Relaxed structures from a DFT study of the fcc Cu(111) / 7 atomic planes of N-terminated rock-salt TiN(111) / fcc Cu(111) junction

They can include metastable forms and reference structures, such as a clean host or a free molecule. Learned potentials proposed many of the starting structures, and made any amorphous part.

The stack (Cu128N36Ti27), relaxed in r2SCAN under constraints:
191
Lattice="9.0703 0 0 -4.5351 7.8551 0 0 0 41" pbc="T T F"
Cu 5.233 0.201 6.5
Cu 2.791 0.806 6.5
Cu 0.349 1.41 6.5
Cu 6.977 2.014 6.5
Cu 4.535 2.618 6.5
Cu 2.093 3.223 6.5
Cu -0.349 3.827 6.5
Cu 6.279 4.431 6.5
Cu 3.837 5.035 6.5
Cu 1.395 5.64 6.5
Cu -1.047 6.244 6.5
Cu -3.489 6.848 6.5
Cu 3.14 7.452 6.5
Cu 1.395 0.403 8.572
Cu 8.024 1.007 8.572
Cu 5.582 1.611 8.572
Cu 3.14 2.216 8.572
Cu 0.698 2.82 8.572
Cu -1.744 3.424 8.572
Cu 4.884 4.028 8.572
Cu 2.442 4.632 8.572
Cu 0 5.237 8.572
Cu -2.442 5.841 8.572
Cu 4.186 6.445 8.572
Cu 1.744 7.049 8.572
Cu -0.698 7.654 8.572
Cu 6.614 0.601 10.625
Cu 4.179 1.211 10.635
Cu 1.739 1.805 10.635
Cu -0.706 2.405 10.634
Cu 5.924 3.027 10.634
Cu 3.482 3.625 10.634
Cu 1.048 4.218 10.625
Cu -1.388 4.829 10.634
Cu 5.236 5.443 10.626
Cu 2.786 6.039 10.631
Cu 0.348 6.647 10.634
Cu -2.091 7.248 10.635
Cu 4.533 7.847 10.636
Cu 5.205 0.214 12.721
Cu 2.787 0.806 12.713
Cu 0.326 1.405 12.714
Cu 6.939 2.036 12.7
Cu 4.541 2.639 12.712
Cu 2.092 3.2 12.718
Cu -0.354 3.782 12.7
Cu 6.314 4.448 12.701
Cu 3.86 5.051 12.692
Cu 1.388 5.611 12.693
Cu -1.039 6.225 12.712
Cu -3.47 6.86 12.723
Cu 3.11 7.47 12.693
Cu 7.941 1.129 14.714
Cu 5.014 4.052 14.71
Cu 2.523 4.614 14.695
Cu -0.056 5.106 14.708
Cu 4.16 6.54 14.698
Cu 1.676 6.995 14.696
Cu 1.359 0.488 14.793
Cu 5.588 1.602 14.814
Cu 3.235 2.206 14.784
Cu 0.719 2.831 14.802
Cu -2.462 5.842 14.815
Cu -0.757 7.576 14.784
N 1.271 1.718 16.452
N 4.31 1.704 16.456
N 7.301 1.697 16.465
N -0.23 4.319 16.474
N 5.807 4.342 16.467
N -1.763 6.936 16.454
N 2.781 4.322 16.558
N 1.268 6.949 16.556
N 4.301 6.945 16.555
Ti 2.782 0.835 17.427
Ti -1.75 3.447 17.401
Ti 2.783 6.072 17.43
Ti -0.257 0.835 17.461
Ti 5.811 0.838 17.499
Ti 1.264 3.452 17.497
Ti 4.299 3.465 17.451
Ti -3.262 6.062 17.487
Ti -0.23 6.055 17.455
N -0.245 2.58 18.763
N 2.788 2.571 18.778
N 5.806 2.585 18.772
N -1.753 5.197 18.772
N 1.269 5.198 18.797
N 4.299 5.197 18.798
N -3.257 7.824 18.782
N -0.253 7.819 18.778
N 2.785 7.82 18.795
Ti 1.263 1.715 19.982
Ti 4.286 1.71 19.979
Ti 7.337 1.724 19.984
Ti -0.26 4.309 19.982
Ti 2.791 4.323 19.987
Ti 5.814 4.318 19.984
Ti -1.747 6.947 19.978
Ti 1.271 6.944 19.983
Ti 4.289 6.942 19.989
N -0.24 0.836 21.195
N 2.778 0.836 21.169
N 5.808 0.835 21.17
N 1.271 3.448 21.194
N -1.748 3.454 21.203
N 4.289 3.463 21.188
N -3.271 6.064 21.184
N -0.243 6.068 21.171
N 2.795 6.069 21.189
Ti 2.778 2.568 22.515
Ti 5.813 2.581 22.468
Ti -1.737 5.199 22.506
Ti 1.266 5.195 22.469
Ti 4.295 5.199 22.54
Ti -3.266 7.826 22.478
Ti -0.241 7.816 22.536
Ti 2.772 7.834 22.511
Ti -0.243 2.586 22.565
N 4.295 1.711 23.409
N -1.759 6.944 23.411
N 1.274 6.939 23.409
N 1.271 1.691 23.5
N 7.306 1.715 23.495
N -0.224 4.335 23.498
N 2.769 4.329 23.511
N 5.806 4.315 23.514
N 4.305 6.953 23.512
Cu 0.478 0.184 25.152
Cu 6.373 3.192 25.159
Cu 3.855 3.82 25.18
Cu 1.504 4.427 25.157
Cu 5.731 5.536 25.175
Cu 3.311 6.305 25.184
Cu 7.141 0.917 25.258
Cu 4.562 1.412 25.271
Cu 2.071 1.976 25.255
Cu -0.851 4.897 25.253
Cu 0.875 6.886 25.271
Cu -1.61 7.342 25.269
Cu 4.997 2.826 27.247
Cu 1.882 5.813 27.247
Cu -3.048 7.02 27.244
Cu 5.7 0.415 27.274
Cu 3.228 0.975 27.274
Cu 0.775 1.577 27.266
Cu 7.443 2.244 27.265
Cu 2.549 3.387 27.254
Cu 0.15 3.99 27.267
Cu -2.308 4.62 27.253
Cu 4.301 5.22 27.254
Cu -0.558 6.411 27.273
Cu 3.592 7.656 27.255
Cu 1.852 0.582 29.341
Cu -0.594 1.197 29.333
Cu 6.04 1.808 29.341
Cu 3.607 2.401 29.332
Cu 1.164 2.999 29.332
Cu -1.276 3.621 29.332
Cu 5.35 4.221 29.332
Cu 2.909 4.815 29.331
Cu 0.474 5.425 29.342
Cu -1.98 6.034 29.331
Cu 4.644 6.633 29.331
Cu 2.205 7.234 29.333
Cu -0.233 7.842 29.336
Cu 0.46 0.185 31.395
Cu 7.088 0.789 31.395
Cu 4.646 1.393 31.395
Cu 2.204 1.998 31.395
Cu -0.238 2.602 31.395
Cu 6.39 3.206 31.395
Cu 3.948 3.81 31.395
Cu 1.506 4.415 31.395
Cu -0.936 5.019 31.395
Cu 5.693 5.623 31.395
Cu 3.251 6.227 31.395
Cu 0.809 6.832 31.395
Cu -1.633 7.436 31.395
Cu 5.693 0.386 33.467
Cu 3.251 0.991 33.467
Cu 0.809 1.595 33.467
Cu 7.437 2.199 33.467
Cu 4.995 2.803 33.467
Cu 2.553 3.408 33.467
Cu 0.111 4.012 33.467
Cu -2.331 4.616 33.467
Cu 4.297 5.22 33.467
Cu 1.855 5.825 33.467
Cu -0.587 6.429 33.467
Cu -3.029 7.033 33.467
Cu 3.599 7.637 33.467

The stack (Cu128N36Ti27), relaxed in r2SCAN under constraints:
191
Lattice="9.0703 0 0 -4.5351 7.8551 0 0 0 41" pbc="T T F"
Cu 5.233 0.201 6.5
Cu 2.791 0.806 6.5
Cu 0.349 1.41 6.5
Cu 6.977 2.014 6.5
Cu 4.535 2.618 6.5
Cu 2.093 3.223 6.5
Cu -0.349 3.827 6.5
Cu 6.279 4.431 6.5
Cu 3.837 5.035 6.5
Cu 1.395 5.64 6.5
Cu -1.047 6.244 6.5
Cu -3.489 6.848 6.5
Cu 3.14 7.452 6.5
Cu 1.395 0.403 8.572
Cu 8.024 1.007 8.572
Cu 5.582 1.611 8.572
Cu 3.14 2.216 8.572
Cu 0.698 2.82 8.572
Cu -1.744 3.424 8.572
Cu 4.884 4.028 8.572
Cu 2.442 4.632 8.572
Cu 0 5.237 8.572
Cu -2.442 5.841 8.572
Cu 4.186 6.445 8.572
Cu 1.744 7.049 8.572
Cu -0.698 7.654 8.572
Cu 6.637 0.588 10.627
Cu 4.181 1.208 10.615
Cu 1.743 1.824 10.626
Cu -0.702 2.412 10.631
Cu 5.916 3.006 10.638
Cu 1.039 4.239 10.637
Cu -1.416 4.823 10.627
Cu 0.349 6.641 10.615
Cu -2.1 7.242 10.615
Cu -4.525 7.846 10.637
Cu 3.482 3.629 10.653
Cu 5.223 5.425 10.653
Cu 2.796 6.036 10.652
Cu 5.219 0.217 12.669
Cu 2.773 0.786 12.668
Cu 0.369 1.404 12.694
Cu 6.956 1.991 12.694
Cu 4.463 2.599 12.732
Cu 2.063 3.261 12.732
Cu -0.363 3.847 12.694
Cu 6.253 4.385 12.735
Cu 1.412 5.704 12.73
Cu -1.03 6.238 12.669
Cu -3.445 6.794 12.731
Cu 3.184 7.452 12.733
Cu 3.834 5.033 12.796
Cu -0.706 7.649 14.64
Cu 6.558 0.506 14.702
Cu 1.852 1.804 14.703
Cu -0.703 2.413 14.679
Cu 5.812 2.851 14.723
Cu 0.96 4.41 14.721
Cu -1.444 4.932 14.705
Cu -4.337 7.835 14.724
Cu 3.406 3.648 14.875
Cu 5.252 5.351 14.88
Cu 2.852 6.097 14.875
N 3.832 5.033 16.447
N 2.336 2.425 16.473
N 5.339 2.42 16.525
N -2.236 5.042 16.47
N 0.81 5.03 16.523
N -3.731 7.649 16.527
N 2.32 7.631 16.469
N -0.707 7.651 16.515
N -0.705 2.415 16.569
Ti 0.816 1.542 17.421
Ti 3.845 1.532 17.431
Ti 6.847 1.536 17.432
Ti -0.707 4.172 17.432
Ti -2.216 6.79 17.433
Ti 0.795 6.773 17.437
Ti 2.317 4.156 17.467
Ti 5.351 4.16 17.48
Ti 3.821 6.787 17.47
N 2.315 0.674 18.782
N 5.345 0.67 18.77
N 8.367 0.667 18.791
N 0.811 3.284 18.792
N 3.828 3.29 18.779
N 6.852 3.29 18.788
N -0.711 5.901 18.77
N 2.324 5.903 18.771
N 5.34 5.904 18.779
Ti -0.711 2.413 19.986
Ti 2.328 2.414 19.986
Ti 5.331 2.408 19.988
Ti -2.21 5.037 19.986
Ti 0.814 5.047 19.979
Ti 3.829 5.039 19.992
Ti -3.725 7.64 19.99
Ti -0.697 7.643 19.974
Ti 2.304 7.644 19.976
N 0.805 1.543 21.185
N 3.822 1.536 21.184
N 6.864 1.541 21.181
N -0.695 4.153 21.181
N 2.313 4.153 21.182
N 5.343 4.159 21.17
N -2.219 6.785 21.184
N 0.808 6.778 21.19
N 3.83 6.789 21.184
Ti 2.339 0.666 22.494
Ti 5.344 0.661 22.454
Ti 8.356 0.656 22.51
Ti 0.804 3.305 22.508
Ti 3.833 3.291 22.528
Ti 6.846 3.288 22.527
Ti -0.702 5.919 22.457
Ti 2.31 5.908 22.472
Ti 5.346 5.903 22.529
N 5.34 2.405 23.421
N -2.205 5.033 23.42
N 3.826 5.04 23.416
N -0.692 2.422 23.5
N 2.319 2.4 23.489
N 0.817 5.038 23.521
N -0.703 7.638 23.525
N -3.738 7.659 23.49
N 2.305 7.66 23.521
Cu 0.765 1.53 25.071
Cu 5.699 0.318 25.21
Cu 3.246 0.882 25.191
Cu 7.465 2.213 25.247
Cu 0.1 4.003 25.187
Cu 1.786 5.719 25.227
Cu -0.642 6.415 25.219
Cu 3.494 7.567 25.203
Cu 5.03 2.716 25.285
Cu 2.548 3.247 25.252
Cu -2.373 4.633 25.285
Cu 4.203 5.113 25.288
Cu -3.166 6.996 25.254
Cu 1.818 0.551 27.255
Cu -0.605 1.119 27.257
Cu 6.042 1.725 27.29
Cu 3.581 2.327 27.291
Cu 1.101 2.933 27.254
Cu -1.318 3.568 27.29
Cu 5.309 4.152 27.303
Cu 2.84 4.727 27.294
Cu 0.399 5.367 27.279
Cu -2.031 6.002 27.293
Cu 4.589 6.56 27.293
Cu 2.168 7.149 27.281
Cu -0.257 7.793 27.277
Cu 2.165 1.941 29.35
Cu 0.425 0.124 29.351
Cu 7.06 0.721 29.354
Cu 4.617 1.335 29.361
Cu -0.277 2.538 29.35
Cu 6.356 3.144 29.365
Cu 3.91 3.748 29.365
Cu 1.456 4.349 29.353
Cu -0.98 4.964 29.362
Cu 5.654 5.565 29.366
Cu 3.209 6.158 29.363
Cu 0.769 6.771 29.354
Cu -1.67 7.388 29.353
Cu 5.651 0.321 31.42
Cu 3.209 0.925 31.42
Cu 0.767 1.53 31.42
Cu 7.396 2.134 31.42
Cu 4.954 2.738 31.42
Cu 2.512 3.342 31.42
Cu 0.07 3.947 31.42
Cu -2.372 4.551 31.42
Cu 4.256 5.155 31.42
Cu 1.814 5.759 31.42
Cu -0.628 6.364 31.42
Cu -3.07 6.968 31.42
Cu 3.558 7.572 31.42
Cu 1.814 0.523 33.492
Cu -0.628 1.127 33.492
Cu 6 1.731 33.492
Cu 3.558 2.335 33.492
Cu 1.116 2.94 33.492
Cu -1.326 3.544 33.492
Cu 5.303 4.148 33.492
Cu 2.861 4.752 33.492
Cu 0.419 5.357 33.492
Cu -2.023 5.961 33.492
Cu 4.605 6.565 33.492
Cu 2.163 7.169 33.492
Cu -0.279 7.773 33.492

One of the parted halves (Cu65N36Ti27), relaxed in r2SCAN with the first 26 atoms held:
128
Lattice="9.0703 0 0 -4.5351 7.8551 0 0 0 41" pbc="T T F"
Cu 5.233 0.201 6.5
Cu 2.791 0.806 6.5
Cu 0.349 1.41 6.5
Cu 6.977 2.014 6.5
Cu 4.535 2.618 6.5
Cu 2.093 3.223 6.5
Cu -0.349 3.827 6.5
Cu 6.279 4.431 6.5
Cu 3.837 5.035 6.5
Cu 1.395 5.64 6.5
Cu -1.047 6.244 6.5
Cu -3.489 6.848 6.5
Cu 3.14 7.452 6.5
Cu 1.395 0.403 8.572
Cu 8.024 1.007 8.572
Cu 5.582 1.611 8.572
Cu 3.14 2.216 8.572
Cu 0.698 2.82 8.572
Cu -1.744 3.424 8.572
Cu 4.884 4.028 8.572
Cu 2.442 4.632 8.572
Cu 0 5.237 8.572
Cu -2.442 5.841 8.572
Cu 4.186 6.445 8.572
Cu 1.744 7.049 8.572
Cu -0.698 7.654 8.572
Cu 6.62 0.59 10.638
Cu 4.181 1.201 10.641
Cu 1.739 1.81 10.633
Cu -0.706 2.411 10.624
Cu 5.928 3.015 10.63
Cu 3.492 3.62 10.638
Cu 1.045 4.222 10.627
Cu -1.401 4.832 10.624
Cu 5.23 5.438 10.637
Cu 2.788 6.032 10.64
Cu 0.341 6.638 10.633
Cu -2.106 7.252 10.638
Cu 4.523 7.851 10.639
Cu 5.202 0.17 12.721
Cu 2.776 0.828 12.721
Cu 0.342 1.42 12.702
Cu 6.969 1.978 12.699
Cu 4.555 2.599 12.717
Cu 2.115 3.231 12.703
Cu -0.357 3.822 12.684
Cu 6.281 4.419 12.699
Cu 3.859 5.029 12.719
Cu 1.377 5.625 12.705
Cu -1.084 6.252 12.7
Cu -3.514 6.87 12.722
Cu 3.115 7.421 12.723
Cu 8.076 0.957 14.734
Cu 0.746 2.88 14.71
Cu -1.733 3.343 14.707
Cu 2.446 4.698 14.741
Cu -0.09 5.256 14.71
Cu -2.528 5.808 14.735
Cu 1.406 0.457 14.796
Cu 5.606 1.512 14.783
Cu 3.192 2.274 14.8
Cu 4.91 3.967 14.781
Cu 4.175 6.435 14.824
Cu 1.681 7.032 14.802
Cu -0.8 7.663 14.795
N 2.659 0.372 16.472
N 5.71 0.36 16.478
N 8.727 0.356 16.5
N 4.19 3.006 16.475
N 2.69 5.628 16.486
N 5.676 5.619 16.5
N 1.162 2.99 16.577
N 7.205 2.997 16.583
N -0.344 5.614 16.575
Ti 4.187 1.248 17.445
Ti 1.154 1.243 17.502
Ti 7.224 1.248 17.487
Ti -0.349 3.867 17.473
Ti 2.665 3.881 17.491
Ti 5.695 3.876 17.502
Ti -1.867 6.471 17.485
Ti 1.173 6.481 17.51
Ti 4.186 6.485 17.555
N -0.348 2.113 18.825
N 2.686 2.117 18.806
N 5.688 2.113 18.807
N -1.869 4.745 18.824
N 1.17 4.744 18.823
N 4.185 4.735 18.818
N -3.368 7.36 18.818
N -0.352 7.369 18.806
N 2.67 7.361 18.819
Ti 2.677 0.374 20.026
Ti 5.698 0.38 20.027
Ti 8.722 0.378 20.047
Ti 1.161 2.995 20.034
Ti 4.181 2.992 20.026
Ti 7.21 2.995 20.034
Ti -0.348 5.612 20.033
Ti 2.673 5.613 20.049
Ti 5.699 5.61 20.047
N 4.186 1.249 21.141
N 1.163 1.251 21.148
N 7.207 1.251 21.149
N 2.674 3.864 21.148
N 5.7 3.865 21.148
N -1.858 6.486 21.148
N 1.159 6.485 21.148
N -0.35 3.866 21.151
N 4.186 6.486 21.153
Ti -0.349 2.123 22.691
Ti 2.674 2.122 22.687
Ti 5.699 2.122 22.687
Ti -1.859 4.738 22.691
Ti 1.161 4.739 22.692
Ti 4.187 4.739 22.694
Ti -3.372 7.358 22.693
Ti -0.349 7.357 22.687
Ti 2.674 7.358 22.694
N 2.676 0.377 23.423
N 5.696 0.376 23.423
N 8.721 0.377 23.426
N 1.163 2.994 23.426
N 4.186 2.993 23.423
N 7.209 2.993 23.427
N -0.349 5.613 23.426
N 2.674 5.612 23.426
N 5.699 5.612 23.426

One of the parted halves (Cu65), relaxed in r2SCAN with the first 26 atoms held:
65
Lattice="9.0703 0 0 -4.5351 7.8551 0 0 0 41" pbc="T T F"
Cu 2.717 0.377 31.457
Cu 0.275 0.981 31.457
Cu 6.903 1.585 31.457
Cu 4.461 2.189 31.457
Cu 2.019 2.794 31.457
Cu -0.423 3.398 31.457
Cu 6.206 4.002 31.457
Cu 3.764 4.606 31.457
Cu 1.322 5.211 31.457
Cu -1.12 5.815 31.457
Cu -3.562 6.419 31.457
Cu 3.066 7.023 31.457
Cu 0.624 7.628 31.457
Cu 6.554 0.175 33.529
Cu 4.112 0.78 33.529
Cu 1.67 1.384 33.529
Cu -0.772 1.988 33.529
Cu 5.857 2.592 33.529
Cu 3.415 3.197 33.529
Cu 0.973 3.801 33.529
Cu -1.469 4.405 33.529
Cu 5.159 5.009 33.529
Cu 2.717 5.613 33.529
Cu 0.275 6.218 33.529
Cu -2.167 6.822 33.529
Cu 4.461 7.426 33.529
Cu 2.713 0.387 25.275
Cu 0.271 0.989 25.278
Cu 6.9 1.594 25.278
Cu 4.458 2.199 25.276
Cu 2.016 2.802 25.275
Cu -0.427 3.407 25.278
Cu 6.202 4.012 25.275
Cu 3.759 4.615 25.278
Cu 1.319 5.219 25.278
Cu -1.123 5.824 25.274
Cu -3.566 6.428 25.277
Cu 3.063 7.031 25.279
Cu 0.62 7.637 25.275
Cu 6.549 0.181 27.328
Cu 4.107 0.786 27.327
Cu 1.666 1.391 27.327
Cu -0.776 1.994 27.329
Cu 5.852 2.598 27.328
Cu 3.41 3.202 27.328
Cu 0.969 3.807 27.328
Cu -1.474 4.411 27.328
Cu 5.154 5.015 27.328
Cu 2.713 5.619 27.33
Cu 0.271 6.224 27.327
Cu -2.171 6.827 27.327
Cu 4.457 7.432 27.329
Cu 7.947 0.581 29.393
Cu 5.504 1.185 29.393
Cu 3.062 1.789 29.393
Cu 0.62 2.394 29.393
Cu 7.249 2.998 29.393
Cu 4.806 3.602 29.393
Cu 2.365 4.207 29.393
Cu -0.076 4.812 29.393
Cu -2.519 5.415 29.393
Cu 4.109 6.019 29.393
Cu 1.668 6.625 29.394
Cu -0.774 7.227 29.393
Cu -3.216 7.831 29.393
